Relaxed structures: amorphous W63Mo22B15

A learned potential made each cell by melting and quenching, and DFT then relaxed it at 0 K.

A cell of the glass, with its volume free (B16Mo23W66), relaxed in r2SCAN:
105
Lattice="11.5532 0 0 0 11.5532 0 0 0 11.5532" pbc="T T T"
W 4.901 3.392 0.008
Mo 0.766 11.116 0.012
W 6.502 1.192 0.08
Mo 3.524 5.685 0.137
W 0.698 6.613 0.057
B 11.064 4.728 0.242
W 6.178 9.748 0.314
Mo 10.516 8.813 0.356
W 3.272 9.97 0.522
B 2.646 7.786 0.591
W 0.234 2.292 0.812
B 4.786 0.013 0.946
W 8.546 10.75 0.904
B 6.926 3.144 1.201
W 9.191 3.974 1.269
W 6.664 5.527 1.335
Mo 2.493 3.185 1.677
W 4.755 7.661 1.662
W 7.957 8.006 1.786
Mo 1.071 9.005 1.828
B 6.561 11.358 1.976
Mo 10.88 0.178 2.103
W 2.502 0.345 2.196
B 8.7 5.922 2.2
W 10.756 6.788 2.341
W 8.006 1.393 2.415
W 5.084 1.735 2.402
W 4.534 4.387 2.436
Mo 2.192 6.348 2.376
W 0.247 4.343 2.584
Mo 4.974 10.34 2.941
W 10.134 9.527 3.067
W 10.05 2.511 3.31
W 7.174 3.815 3.401
B 7.503 6.143 3.495
W 3.073 8.9 3.668
B 3.35 2.444 3.754
W 1.081 1.914 3.899
W 6.371 8.048 3.911
Mo 7.831 10.221 3.958
W 9.43 4.896 4.218
W 4.621 6.134 4.226
W 0.871 10.807 4.165
W 2.478 4.476 4.347
B 2.43 6.819 4.406
W 9.193 7.52 4.425
W 6.382 0.766 4.525
W 0.568 8.312 4.632
W 3.559 0.37 4.765
W 9.976 0.436 4.891
W 0.308 5.856 4.86
W 5.192 3.134 5.104
W 8.209 2.535 5.639
Mo 11.152 3.248 5.684
Mo 7.178 5.669 5.772
B 5.622 7.265 5.879
Mo 5.207 9.519 5.856
W 2.661 2.666 6.169
W 2.267 10.048 6.219
W 3.217 7.457 6.283
W 10.312 9.732 6.264
W 0.661 0.758 6.464
W 7.785 8.347 6.602
Mo 7.761 11.326 6.591
B 6.286 1.876 6.69
W 10.08 6.429 6.741
Mo 4.241 5.037 6.836
Mo 1.463 5.167 7.081
W 5.178 0.029 7.306
B 4.634 2.542 7.298
W 0.885 7.89 7.472
W 9.251 4.001 7.622
W 6.57 3.976 7.666
B 7.653 1.771 7.795
Mo 9.911 1.198 7.976
W 5.454 7.144 8.009
W 0.576 3.137 8.112
W 2.921 0.867 8.235
B 8.72 9.924 8.159
W 3.408 9.358 8.384
W 0.732 10.493 8.398
W 8.115 6.281 8.713
W 6.389 9.457 8.663
W 10.24 8.283 8.768
W 3.256 3.503 8.956
W 2.723 6.44 9.062
W 5.662 2.055 9.244
B 8.27 2.383 9.308
Mo 11.277 5.815 9.254
W 7.652 0.054 9.473
W 5.211 5.19 9.7
Mo 0.737 1.356 9.817
Mo 10.182 10.733 9.96
B 2.427 10.948 9.973
W 10.227 3.512 10.098
W 4.773 11.123 10.077
Mo 1.342 8.721 10.262
Mo 4.234 8.143 10.431
W 8.327 8.872 10.395
W 7.532 4.04 10.592
W 1.508 4.109 10.823
Mo 6.587 7.095 10.818
W 3.177 1.348 11.236
Mo 9.449 1.373 11.259
W 9.26 6.292 11.4

A cell of the glass, with its volume free (B14Mo22W62), relaxed in r2SCAN:
98
Lattice="11.3649 0 0 0 11.3649 0 0 0 11.3649" pbc="T T T"
Mo 4.217 9.154 0.301
W 8.771 9.387 0.537
B 10.203 2.408 0.669
W 1.9 10.822 0.738
Mo 9.999 4.607 0.757
W 6.287 1.734 0.86
W 1.315 2.926 0.96
W 10.495 0.21 1.076
W 0.071 8.612 1.134
W 3.233 4.931 1.177
Mo 3.691 2.062 1.267
W 2.403 7.558 1.514
Mo 4.959 6.715 1.652
W 7.47 5.356 1.845
W 9.417 6.964 1.916
W 4.855 11.078 2.074
W 0.768 5.364 2.203
W 8.373 2.427 2.356
W 6.728 8.73 2.449
W 7.665 11.222 2.424
B 0.414 10.496 2.502
W 5.327 4.063 2.561
W 11.013 2.638 2.708
W 9.824 9.328 3.097
W 4.097 8.88 3.227
Mo 1.755 0.883 3.309
W 2.595 3.472 3.526
Mo 5.463 1.739 3.764
Mo 9.859 4.806 3.778
W 3.045 6.211 3.895
W 11.337 7.121 3.892
Mo 10.38 0.333 4.041
W 1.408 9.287 4.077
W 7.394 3.946 4.348
W 5.678 6.506 4.279
B 9.495 2.582 4.442
B 1 5.112 4.483
W 8.229 7.276 4.583
B 6.087 8.633 4.608
W 8.091 9.915 4.929
W 5.666 10.793 4.972
W 7.947 1.146 5.143
Mo 0.335 2.864 5.098
Mo 3.082 10.921 5.076
W 4.71 4.158 5.177
B 8.797 5.499 5.565
W 10.593 8.724 5.797
W 3.869 8.511 5.91
W 3.577 1.894 5.979
W 0.707 0.372 6.075
B 10.029 1.547 6.097
Mo 1.638 7.032 6.072
W 2.292 4.365 6.264
W 10.99 5.474 6.337
W 9.036 3.593 6.487
W 6.705 5.344 6.508
W 6.294 2.362 6.715
Mo 6.38 8.257 6.759
B 8.558 8.819 6.816
W 4.165 6.263 7.103
W 9.827 10.846 7.199
B 2.504 0.107 7.251
Mo 1.506 9.494 7.402
W 8.8 6.631 7.477
W 0.109 2.917 7.552
Mo 7.236 10.809 7.598
W 4.599 11.007 7.606
B 4.63 1.784 8.178
B 2.617 7.525 8.158
W 8.993 1.782 8.321
W 4.615 3.967 8.28
W 2.449 2.028 8.402
Mo 11.285 7.406 8.364
Mo 1.661 5.269 8.571
W 7.452 4.081 8.705
W 6.398 6.443 9.015
W 4.701 8.685 9
W 10.006 4.872 9.109
Mo 8.239 8.817 9.066
W 0.12 0.518 9.206
W 6.51 1.456 9.361
W 2.523 10.608 9.463
W 10.971 9.519 9.996
Mo 0.181 3.039 10.095
Mo 3.864 6.414 10.137
W 8.746 11.233 10.085
W 1.839 8.163 10.215
W 2.939 3.595 10.401
W 4.33 0.746 10.512
Mo 9.405 7.03 10.497
B 1.996 1.328 10.602
B 10.004 1.537 10.561
B 7.815 5.253 10.778
W 8.268 2.963 10.925
W 5.622 4.337 11.029
W 0.895 5.786 10.982
Mo 6.359 10.331 10.997
Mo 6.817 7.421 11.348

A cell of the glass, with its volume free (B16Mo22W64), relaxed in r2SCAN:
102
Lattice="11.4621 0 0 0 11.4621 0 0 0 11.4621" pbc="T T T"
Mo 1.422 1.306 0.175
W 7.871 8.141 0.188
W 4.9 8.941 0.49
Mo 1.331 8.306 0.664
W 8.664 2.968 0.766
W 5.82 2.729 0.908
W 11.292 3.822 0.868
Mo 6.725 5.512 0.965
W 1.861 5.57 1.127
B 7.411 1.06 1.249
W 2.933 3.134 1.218
W 10.09 9.617 1.259
W 10.701 1.035 1.474
Mo 3.738 0.34 1.63
W 6.922 10.202 1.646
B 8.551 6.744 1.656
W 10.816 6.75 1.687
W 4.177 6.737 1.81
B 4.695 4.377 1.923
B 3.026 9.509 1.85
W 1.046 10.655 2.022
B 5.913 0.858 2.162
B 0.021 8.578 2.677
Mo 6.619 7.428 2.809
W 1.524 2.026 2.96
W 8.898 0.051 3.059
W 8.845 5.18 3.086
W 7.404 2.415 3.182
Mo 9.084 8.346 3.257
W 4.813 9.274 3.325
W 4.416 2.223 3.409
W 0.375 4.997 3.382
W 2.082 7.858 3.408
Mo 10.061 2.975 3.467
Mo 3.042 4.842 3.487
Mo 6.046 4.615 3.644
B 7.345 9.608 3.693
W 2.73 10.928 4.005
Mo 6.395 0.018 4.219
W 11.214 0.926 4.451
W 11.346 9.843 4.488
W 10.946 7.207 4.712
Mo 4.851 6.564 4.774
B 3.146 1.683 5.216
W 7.792 6.43 5.304
W 1.305 3.244 5.351
W 8.883 10.198 5.449
W 1.858 6.218 5.546
W 6.525 8.802 5.529
W 8.675 1.338 5.592
Mo 5.727 2.29 5.615
W 8.164 3.917 5.571
B 10.376 2.836 5.688
W 3.829 8.656 5.681
B 6.118 4.801 5.876
W 4.512 11.264 5.934
W 3.919 4.227 5.982
Mo 10.574 4.924 6.244
Mo 1.566 0.185 6.266
Mo 1.495 8.851 6.316
B 10.611 0.006 6.4
W 7.027 11.303 7.158
W 8.469 8.514 7.445
W 11.401 2.04 7.463
W 3.051 2.173 7.518
W 10.916 9.518 7.453
W 6.243 6.262 7.607
Mo 1.609 4.728 7.685
W 3.399 7.126 7.745
W 6.222 3.257 7.816
Mo -0.001 6.901 7.787
W 8.846 2.806 7.895
W 5.548 8.943 7.968
W 3.147 10.247 8.04
W 8.704 5.627 8.324
W 9.358 11.428 8.388
W 5.036 0.543 8.662
Mo 4.157 4.629 8.698
Mo 1.511 0.572 9.089
W 10.812 4.303 9.149
B 7.434 7.754 9.219
W 1.359 8.695 9.304
B 3.719 8.641 9.62
W 7.155 10.004 9.713
B 4.81 10.042 9.834
Mo 7.403 1.601 9.865
W 9.829 8.509 9.926
Mo 1.665 3.492 9.961
B 8.9 3.527 10.077
W 6.74 4.271 10.093
W 10.456 1.795 10.186
B 7.492 6.343 10.195
W 5.386 7.081 10.158
Mo 2.72 6.605 10.253
W 3.942 2.124 10.408
W 0.16 6.3 10.482
W 11.391 10.595 10.67
W 2.86 10.464 10.994
W 4.271 4.8 11.211
W 5.65 0.16 11.311
W 9.218 5.51 11.292
W 8.745 11.343 11.344

A cell of the glass, with its volume free (B14Mo22W62), relaxed in r2SCAN:
98
Lattice="11.3428 0 0 0 11.3428 0 0 0 11.3428" pbc="T T T"
W 1.353 3.776 0.038
Mo 10.025 4.971 0.122
W 5.455 8.613 0.07
W 6.122 0 0.356
Mo 10.1 2.26 0.41
W 3.127 10.361 0.387
Mo 5.029 3.251 0.463
Mo 3.252 5.835 0.584
Mo 9.006 0.029 1.034
W 1.637 1.398 1.24
W 7.12 5.03 1.24
W 7.908 9.079 1.235
B 10.383 9.516 1.171
W 10.007 7.23 1.402
W 7.33 2.273 1.712
W 1.087 5.957 1.848
W 3.247 8.11 1.956
Mo 4.676 1.17 2.081
B 4.904 4.966 2.129
Mo 5.883 7.155 2.092
Mo 1.114 9.668 2.082
W 0.049 3.44 2.32
W 3.025 3.561 2.372
W 5.227 9.959 2.505
B 9.265 1.909 2.789
W 8.828 4.209 2.906
Mo 11.065 0.577 2.973
W 2.694 0.151 3.249
B 7.34 9.093 3.318
W 7.448 0.035 3.385
W 9.895 9.425 3.409
Mo 5.642 3.2 3.513
W 8.407 7.165 3.655
B 1.436 2.142 3.752
W 3.666 6.08 3.773
Mo 0.924 7.74 3.943
Mo 6.467 5.538 4.046
W 10.638 5.786 4.04
B 0.814 10.173 4.279
W 1.525 4.488 4.392
W 3.044 9.074 4.468
W 5.69 8.373 4.598
W 10.56 2.867 4.665
W 7.852 2.302 4.826
W 3.485 2.497 4.926
Mo 5.076 11.324 5.04
W 8.272 9.494 5.421
Mo 10.461 11.263 5.516
W 2.053 0.239 5.748
W 8.787 4.741 5.828
B 3.143 4.806 6.022
W 1.786 6.716 6.115
W 10.076 7.473 6.106
W 5.399 4.536 6.221
W 7.321 6.908 6.279
W 1.248 2.635 6.421
W 4.472 6.96 6.403
W 0.948 9.349 6.449
W 5.715 2.024 6.514
Mo 11.297 4.918 6.864
W 7.788 0.328 7.038
W 9.88 1.962 6.978
Mo 3.756 9.603 6.963
B 3.597 3.331 7.068
W 6.311 9.369 7.061
B 5.47 0.013 7.447
W 3.524 1.092 7.751
Mo 7.805 3.199 7.839
B 2.379 7.958 7.877
W 10.158 10.277 7.925
W 0.659 0.805 8.321
W 6.761 5.496 8.328
W 8.52 8.038 8.303
Mo 3.415 5.687 8.493
W 0.144 7.695 8.514
W 9.474 5.586 8.652
W 2.064 3.29 8.828
Mo 4.994 3.406 8.881
W 5.619 7.731 8.897
W 1.817 9.945 9.103
W 6.246 1.232 9.298
W 10.632 3.297 9.254
W 4.614 10.378 9.405
W 9.191 0.876 9.524
Mo 7.414 9.993 9.747
Mo 0.886 5.709 9.866
W 3.157 7.937 10.076
B 0.763 1.854 10.342
B 10.229 6.973 10.34
Mo 3.19 1.409 10.417
W 7.768 3.681 10.411
B 3.485 4.143 10.389
W 9.8 9.212 10.395
W 5.36 5.663 10.588
W 7.878 6.924 10.701
B 7.8 1.504 11.078
W 0.233 11.085 11.078
W 0.863 8.128 11.3

A cell of the glass, with its volume free (B16Mo22W64), relaxed in r2SCAN:
102
Lattice="11.4491 0 0 0 11.4491 0 0 0 11.4491" pbc="T T T"
W 4.044 3.72 0.048
W 8.071 4.437 0.237
W 1.301 4.759 0.154
W 10.948 0.625 0.63
W 2.846 9.309 0.565
B 5.121 9.919 0.77
B 2.373 2.883 1.103
W 5.973 5.677 1.278
W 10.075 7.915 1.504
Mo 6.477 0.271 1.618
W 1.904 0.593 1.628
W 7.203 8.725 1.603
B 8.178 6.462 1.757
Mo 8.944 10.815 1.817
W 8.973 2.249 1.885
W 10.462 5.19 1.897
W 0.408 2.869 2.027
Mo 1.822 7.037 2.008
W 0.408 9.872 1.985
W 4.115 1.84 2.205
W 4.459 8.031 2.165
W 6.359 2.996 2.537
Mo 3.373 4.427 2.56
W 3.966 10.63 2.634
W 8.136 4.747 3.26
B 5.591 0.754 3.594
W 6.5 7.109 3.554
B 1.696 11.211 3.702
W 10.905 0.702 3.829
W 1.16 5.017 3.812
W 9.059 7.181 3.82
W 0.193 7.715 3.784
Mo 6.358 10.006 3.96
Mo 7.928 0.899 4.21
W 3.595 6.776 4.244
W 9.377 9.767 4.177
Mo 10.286 3.231 4.297
Mo 5.534 4.977 4.326
W 1.742 2.247 4.37
B 0.211 10.05 4.373
B 4.497 8.998 4.526
W 2.315 9.149 4.637
Mo 4.733 2.629 4.762
W 3.812 0.268 4.995
B 7.65 8.47 5.003
Mo 10.488 5.692 5.222
W 7.441 3.129 5.502
B 9.47 1.715 5.652
W 3.244 4.621 5.678
W 7.753 5.731 6.031
W 1.429 11.247 5.965
W 5.807 7.716 6.059
B 3.582 7.988 6.198
Mo 11.409 8.562 6.211
Mo 1.662 6.679 6.257
W 7.296 10.267 6.409
W 0.762 4.188 6.474
W 10.151 10.825 6.533
W 5.653 1.378 6.833
W 11.341 1.768 6.828
Mo 2.862 2.406 6.931
W 8.847 8.097 6.872
W 4.607 9.99 6.865
W 9.492 3.742 7.06
W 5.441 4.303 7.25
W 8.405 1.16 7.534
B 6.116 6.332 7.759
Mo 2.241 9.042 7.75
W 10.446 6.177 7.913
B 0.738 10.728 8.069
Mo 2.965 0.263 8.34
W 4.074 7.104 8.373
Mo 6.607 8.331 8.682
W 7.986 5.784 8.766
W 11.058 8.841 8.834
W 8.602 10.166 8.793
Mo 6.156 0.146 8.893
Mo 7.327 3.083 8.852
W 2.926 4.505 8.879
B 9.642 2.507 8.996
W 0.258 3.715 8.999
Mo 1.383 6.505 9.04
B 9.01 7.805 9.132
W 4.52 2.469 9.163
W 10.77 0.557 9.275
B 9.456 4.244 9.343
W 4.242 9.845 9.662
Mo 5.68 5.279 9.906
B 2.676 8.234 9.954
W 1.318 10.626 10.404
W 8.526 1.112 10.643
Mo 1.71 2.078 10.573
W 10.325 6.062 10.556
W 6.942 10.246 10.915
W 7.866 7.226 11.03
W 5.279 7.9 11.026
W 9.862 9.673 11.079
W 10.428 3.137 11.167
W 4.119 0.462 11.255
W 6.259 2.345 11.334
Mo 3.285 6.348 11.273
W 0.726 7.854 11.25

A cell of the glass, with its volume free (B14Mo22W62), relaxed in r2SCAN:
98
Lattice="11.3382 0 0 0 11.3382 0 0 0 11.3382" pbc="T T T"
W 3.683 9.809 0.098
B 3.174 2.946 0.307
Mo 6.257 0.289 0.43
W 10.556 1.192 0.575
W 4.976 7.163 0.646
W 2.087 7.821 0.722
W 10.043 3.673 0.881
W 10.594 8.212 0.895
W 2.089 0.755 1.009
W 7.92 7.851 1.116
W 7.425 2.542 1.219
W 4.719 4.555 1.174
W 0.455 5.738 1.346
W 7.407 5.219 1.457
B 10.674 10.425 1.584
W 4.603 2.116 1.897
Mo 5.992 9.458 1.929
W 1.814 3.33 2.081
W 8.58 10.975 2.081
W 1.284 9.764 2.495
W 4.034 11.038 2.521
W 2.847 5.9 2.584
W 9.629 6.045 2.624
W 3.491 8.469 2.914
W 9.117 2.336 3.141
B 2.682 1.591 3.168
Mo 5.488 6.499 3.194
Mo 11.319 0.722 3.321
W 9.776 8.874 3.351
W 6.612 0.67 3.487
W 6.561 3.597 3.55
Mo 0.798 7.308 3.556
W 11.107 4.059 3.782
W 3.795 3.963 3.963
Mo 7.161 9.276 4.144
W 7.84 6.753 4.318
Mo 4.387 1.486 4.679
W 2.244 11.099 4.683
W 9.149 0.041 4.896
B 2.202 8.705 4.867
B 7.837 1.989 4.957
B 10.504 2.08 5.019
W 1.604 2.435 5.031
Mo 4.795 9.823 4.998
W 8.62 4.211 5.252
Mo 10.299 6.528 5.406
W 3.508 6.858 5.357
B 5.807 7.624 5.449
W 0.054 9.412 5.416
W 5.757 5.289 5.501
W 1.439 5.102 5.837
Mo 6.651 0.182 6.164
W 6.167 2.755 6.163
Mo 8.827 8.975 6.178
W 0.169 0.547 6.464
W 3.585 3.728 6.623
W 10.718 3.612 6.652
W 1.298 7.514 6.912
Mo 2.638 9.832 6.895
W 8.852 1.825 7.034
B 5.184 6.91 7.003
W 3.698 0.927 7.117
B 10.489 7.976 7.15
W 7.468 6.619 7.161
Mo 6.403 9.023 7.241
W 1.433 2.417 7.855
W 9.953 5.902 7.918
W 5.615 4.885 8.221
W 3.257 6.185 8.173
W 8.434 10.743 8.224
W 11.214 9.685 8.334
Mo 8.036 3.996 8.398
Mo 6.204 1.751 8.643
W 1.063 4.87 8.621
W 5.118 10.638 8.843
Mo 10.794 0.767 9.078
Mo 2.188 0.121 9.16
Mo 5.132 7.722 9.15
W 9.04 8.057 9.234
W 3.598 3.445 9.344
W 2.504 8.81 9.258
W 10.284 3.366 9.481
B 7.12 11.27 9.829
W 0.549 7.128 9.937
W 8.39 1.693 10.248
B 4.619 5.592 10.208
Mo 7.082 6.203 10.196
B 3.406 7.051 10.344
Mo 6.703 9.152 10.46
Mo 4.062 1.147 10.604
W 1.191 2.615 10.634
Mo 6.082 3.497 10.552
B 0.274 4.741 10.732
B 8.243 4.043 10.814
W 9.616 5.962 10.842
W 9.118 10.324 10.829
W 0.686 10.103 10.973
W 2.493 5.158 11.088
